Relaxed structures from a DFT study of CH3C(O)2CHC(CH2)O adsorbed on Ru(10-11)

They can include metastable forms and reference structures, such as a clean host or a free molecule. Learned potentials proposed many of the starting structures, and made any amorphous part.

A slab (C5H6O3Ru56), relaxed in rev-vdW-DF2 with the first 28 atoms held:
70
Lattice="9.7555 0 0 -4.8777 9.4871 0 0 0 25" pbc="T T F"
Ru 3.493 0 6
Ru 8.371 1.355 6
Ru 3.493 2.711 6
Ru -1.385 4.066 6
Ru 3.493 5.421 6
Ru -1.385 6.777 6
Ru 3.493 8.132 6
Ru 0.866 0 6.343
Ru 5.743 1.355 6.343
Ru 0.866 2.711 6.343
Ru 5.744 4.066 6.343
Ru 0.866 5.421 6.343
Ru 5.744 6.777 6.343
Ru 0.866 8.132 6.343
Ru 7.241 0 8.058
Ru 2.363 1.355 8.058
Ru 7.241 2.711 8.058
Ru 2.363 4.066 8.058
Ru -2.515 5.421 8.058
Ru 2.363 6.777 8.058
Ru -2.515 8.132 8.058
Ru 4.614 0 8.401
Ru -0.264 1.355 8.401
Ru 4.614 2.711 8.401
Ru -0.264 4.066 8.401
Ru 4.614 5.421 8.401
Ru -0.264 6.777 8.401
Ru 4.614 8.132 8.401
Ru 6.111 1.359 10.145
Ru 6.093 4.072 10.14
Ru 1.217 5.431 10.144
Ru 1.236 8.135 10.145
Ru 1.237 0.015 10.168
Ru 1.22 2.713 10.158
Ru 6.115 6.776 10.186
Ru 8.386 0.005 10.472
Ru 3.473 1.368 10.468
Ru 8.358 2.704 10.495
Ru 3.465 4.067 10.477
Ru -1.405 5.418 10.473
Ru 3.491 6.794 10.485
Ru -1.429 8.129 10.499
Ru 5.009 0.004 12.115
Ru 5.01 2.702 12.123
Ru 0.118 4.099 12.135
Ru 5.002 5.395 12.136
Ru 0.148 6.78 12.123
Ru 0.122 1.397 12.195
Ru 5.01 8.128 12.154
Ru 2.381 2.772 12.423
Ru 7.208 4.054 12.405
Ru 2.343 5.424 12.413
Ru 2.447 0.03 12.486
Ru 7.197 1.423 12.476
Ru -2.469 6.745 12.545
Ru 2.332 8.079 12.478
O 7.796 0.001 13.954
C 9.159 0.072 14.153
C 4.975 8.291 14.29
C -0.055 1.391 14.359
O -2.791 6.989 14.425
O -2.579 9.29 14.404
H -0.795 2.133 14.676
H 4.329 7.488 14.669
H 0.909 1.451 14.865
C -3.358 8.218 14.873
C -3.337 8.222 16.399
H -2.295 8.167 16.742
H 5.865 7.355 16.784
H -3.796 9.144 16.78

A slab (C5H6O3Ru56), relaxed in rev-vdW-DF2 with the first 28 atoms held:
70
Lattice="9.7555 0 0 -4.8777 9.4871 0 0 0 25" pbc="T T F"
Ru 3.493 0 6
Ru 8.371 1.355 6
Ru 3.493 2.711 6
Ru -1.385 4.066 6
Ru 3.493 5.421 6
Ru -1.385 6.777 6
Ru 3.493 8.132 6
Ru 0.866 0 6.343
Ru 5.743 1.355 6.343
Ru 0.866 2.711 6.343
Ru 5.744 4.066 6.343
Ru 0.866 5.421 6.343
Ru 5.744 6.777 6.343
Ru 0.866 8.132 6.343
Ru 7.241 0 8.058
Ru 2.363 1.355 8.058
Ru 7.241 2.711 8.058
Ru 2.363 4.066 8.058
Ru -2.515 5.421 8.058
Ru 2.363 6.777 8.058
Ru -2.515 8.132 8.058
Ru 4.614 0 8.401
Ru -0.264 1.355 8.401
Ru 4.614 2.711 8.401
Ru -0.264 4.066 8.401
Ru 4.614 5.421 8.401
Ru -0.264 6.777 8.401
Ru 4.614 8.132 8.401
Ru 1.211 0.005 10.14
Ru 1.228 2.721 10.145
Ru 6.098 6.781 10.145
Ru 1.216 8.126 10.143
Ru 6.106 1.36 10.163
Ru 6.105 4.08 10.171
Ru 1.238 5.427 10.15
Ru 8.339 0.003 10.487
Ru 3.493 1.372 10.486
Ru 8.325 2.715 10.502
Ru 3.493 4.059 10.469
Ru -1.403 5.427 10.488
Ru 3.468 6.782 10.488
Ru -1.42 8.131 10.471
Ru 0.124 1.355 12.127
Ru 0.144 4.087 12.123
Ru 5.003 5.438 12.134
Ru 0.155 6.763 12.148
Ru 5 8.158 12.133
Ru 0.12 9.46 12.129
Ru 4.973 2.716 12.166
Ru 2.338 0.005 12.403
Ru -2.509 6.835 12.412
Ru 2.323 8.124 12.412
Ru 7.265 1.329 12.512
Ru 2.318 2.638 12.469
Ru 7.305 4.127 12.49
Ru 2.357 5.474 12.65
O 4.091 5.412 13.958
O 2.463 3.87 14.107
C 4.686 2.985 14.289
C 6.132 2.947 14.448
O 6.849 4.06 14.452
C 6.827 1.677 14.604
C 3.787 4.177 14.621
H 4.213 2.076 14.686
H 6.227 0.862 15.026
H 7.822 1.775 15.055
C 3.688 4.456 16.11
H 2.969 5.268 16.283
H 4.676 4.756 16.486
H 3.352 3.555 16.642

A slab (C5H6O3Ru56), relaxed in rev-vdW-DF2 with the first 28 atoms held:
70
Lattice="9.7555 0 0 -4.8777 9.4871 0 0 0 25" pbc="T T F"
Ru 3.493 0 6
Ru 8.371 1.355 6
Ru 3.493 2.711 6
Ru -1.385 4.066 6
Ru 3.493 5.421 6
Ru -1.385 6.777 6
Ru 3.493 8.132 6
Ru 0.866 0 6.343
Ru 5.743 1.355 6.343
Ru 0.866 2.711 6.343
Ru 5.744 4.066 6.343
Ru 0.866 5.421 6.343
Ru 5.744 6.777 6.343
Ru 0.866 8.132 6.343
Ru 7.241 0 8.058
Ru 2.363 1.355 8.058
Ru 7.241 2.711 8.058
Ru 2.363 4.066 8.058
Ru -2.515 5.421 8.058
Ru 2.363 6.777 8.058
Ru -2.515 8.132 8.058
Ru 4.614 0 8.401
Ru -0.264 1.355 8.401
Ru 4.614 2.711 8.401
Ru -0.264 4.066 8.401
Ru 4.614 5.421 8.401
Ru -0.264 6.777 8.401
Ru 4.614 8.132 8.401
Ru 1.222 0.007 10.145
Ru 1.228 5.434 10.142
Ru 1.218 8.136 10.149
Ru 6.103 1.362 10.154
Ru 1.212 2.713 10.165
Ru 6.119 4.069 10.152
Ru 6.107 6.786 10.152
Ru 8.37 0.027 10.51
Ru 3.462 1.358 10.471
Ru -1.394 2.713 10.485
Ru 3.465 4.069 10.47
Ru -1.393 5.429 10.474
Ru 3.473 6.787 10.467
Ru -1.394 8.125 10.501
Ru 5.023 0.019 12.128
Ru 5.006 2.714 12.112
Ru 0.122 4.079 12.131
Ru 5.016 5.427 12.113
Ru 5.023 8.118 12.13
Ru 0.121 1.365 12.204
Ru 0.138 6.791 12.187
Ru 2.406 2.703 12.436
Ru 2.421 5.431 12.41
Ru 2.382 8.157 12.412
Ru -2.508 9.48 12.411
Ru 7.212 1.299 12.498
Ru -2.533 6.842 12.489
Ru 7.188 4.056 12.554
O 7.663 2.641 13.984
O -1.964 5.474 14.023
O 0.013 1.636 14.194
C -0.619 5.33 14.177
C -0.035 4.003 14.261
C 0.162 6.537 14.343
C -0.763 2.698 14.628
H 0.95 4.009 14.749
H 1.145 6.394 14.81
H -0.388 7.389 14.757
C -1.026 2.57 16.124
H 8.229 1.612 16.319
H -1.67 3.392 16.466
H -0.074 2.596 16.671

A slab (C5H6O3Ru56), relaxed in rev-vdW-DF2 with the first 28 atoms held:
70
Lattice="9.7555 0 0 -4.8777 9.4871 0 0 0 25" pbc="T T F"
Ru 3.493 0 6
Ru 8.371 1.355 6
Ru 3.493 2.711 6
Ru -1.385 4.066 6
Ru 3.493 5.421 6
Ru -1.385 6.777 6
Ru 3.493 8.132 6
Ru 0.866 0 6.343
Ru 5.743 1.355 6.343
Ru 0.866 2.711 6.343
Ru 5.744 4.066 6.343
Ru 0.866 5.421 6.343
Ru 5.744 6.777 6.343
Ru 0.866 8.132 6.343
Ru 7.241 0 8.058
Ru 2.363 1.355 8.058
Ru 7.241 2.711 8.058
Ru 2.363 4.066 8.058
Ru -2.515 5.421 8.058
Ru 2.363 6.777 8.058
Ru -2.515 8.132 8.058
Ru 4.614 0 8.401
Ru -0.264 1.355 8.401
Ru 4.614 2.711 8.401
Ru -0.264 4.066 8.401
Ru 4.614 5.421 8.401
Ru -0.264 6.777 8.401
Ru 4.614 8.132 8.401
Ru 1.217 0 10.147
Ru 6.105 1.349 10.141
Ru 6.103 4.075 10.144
Ru 1.229 5.431 10.143
Ru 6.096 6.786 10.149
Ru 1.24 8.142 10.148
Ru 1.234 2.708 10.163
Ru 8.356 0.009 10.492
Ru 3.476 1.375 10.483
Ru 8.35 2.709 10.475
Ru 3.483 4.079 10.478
Ru -1.416 5.42 10.474
Ru 3.47 6.778 10.486
Ru -1.403 8.142 10.474
Ru 0.148 1.369 12.128
Ru 0.111 4.055 12.119
Ru 0.13 6.799 12.113
Ru 0.147 9.479 12.139
Ru 5.037 2.725 12.154
Ru 4.977 5.467 12.177
Ru 5.038 8.133 12.182
Ru 2.374 0.009 12.411
Ru 7.242 1.33 12.405
Ru 7.267 4.084 12.43
Ru -2.478 6.801 12.42
Ru 2.378 2.652 12.487
Ru 2.265 5.395 12.516
Ru 2.338 8.191 12.628
O 2.968 4.033 14.007
O 4.043 8.137 13.982
C 4.284 4.377 14.142
O 2.346 6.689 14.119
C 5.248 3.285 14.247
C 4.65 5.773 14.291
C 3.668 6.902 14.632
H 6.227 3.597 14.661
H 4.88 2.383 14.756
H 5.607 5.922 14.807
C 3.574 7.151 16.127
H 2.866 7.97 16.312
H 4.56 7.429 16.524
H 3.22 6.241 16.631

A slab (C5H6O3Ru56), relaxed in rev-vdW-DF2 with the first 28 atoms held:
70
Lattice="9.7555 0 0 -4.8777 9.4871 0 0 0 25" pbc="T T F"
Ru 3.493 0 6
Ru 8.371 1.355 6
Ru 3.493 2.711 6
Ru -1.385 4.066 6
Ru 3.493 5.421 6
Ru -1.385 6.777 6
Ru 3.493 8.132 6
Ru 0.866 0 6.343
Ru 5.743 1.355 6.343
Ru 0.866 2.711 6.343
Ru 5.744 4.066 6.343
Ru 0.866 5.421 6.343
Ru 5.744 6.777 6.343
Ru 0.866 8.132 6.343
Ru 7.241 0 8.058
Ru 2.363 1.355 8.058
Ru 7.241 2.711 8.058
Ru 2.363 4.066 8.058
Ru -2.515 5.421 8.058
Ru 2.363 6.777 8.058
Ru -2.515 8.132 8.058
Ru 4.614 0 8.401
Ru -0.264 1.355 8.401
Ru 4.614 2.711 8.401
Ru -0.264 4.066 8.401
Ru 4.614 5.421 8.401
Ru -0.264 6.777 8.401
Ru 4.614 8.132 8.401
Ru 1.224 0.009 10.145
Ru 6.089 6.784 10.14
Ru 1.213 8.142 10.142
Ru 6.113 1.367 10.154
Ru 1.213 2.709 10.164
Ru 6.116 4.073 10.151
Ru 1.243 5.438 10.166
Ru 8.361 0.029 10.507
Ru 3.467 1.36 10.466
Ru -1.373 2.715 10.488
Ru 3.45 4.079 10.488
Ru -1.379 5.416 10.492
Ru 3.462 6.789 10.488
Ru -1.412 8.141 10.476
Ru 5.013 0.011 12.127
Ru 5.001 2.715 12.116
Ru 0.114 4.085 12.149
Ru 5.026 5.43 12.118
Ru 0.124 6.814 12.134
Ru 5.011 8.115 12.138
Ru 0.108 1.359 12.192
Ru -2.534 6.787 12.409
Ru 2.332 8.163 12.411
Ru -2.506 9.462 12.412
Ru 7.196 1.314 12.51
Ru 2.451 2.662 12.475
Ru 7.214 4.141 12.495
Ru 2.407 5.457 12.523
O 7.604 2.779 13.961
O -0.238 1.478 14.158
C -0.015 3.899 14.283
C 1.438 3.945 14.454
O 1.994 5.161 14.457
C -0.812 2.638 14.628
C 2.296 2.808 14.636
H -0.485 4.81 14.677
H 1.837 1.898 15.028
H 3.29 3.053 15.023
C -1.115 2.498 16.115
H 8.035 1.596 16.279
H -1.665 3.376 16.479
H -0.173 2.404 16.674
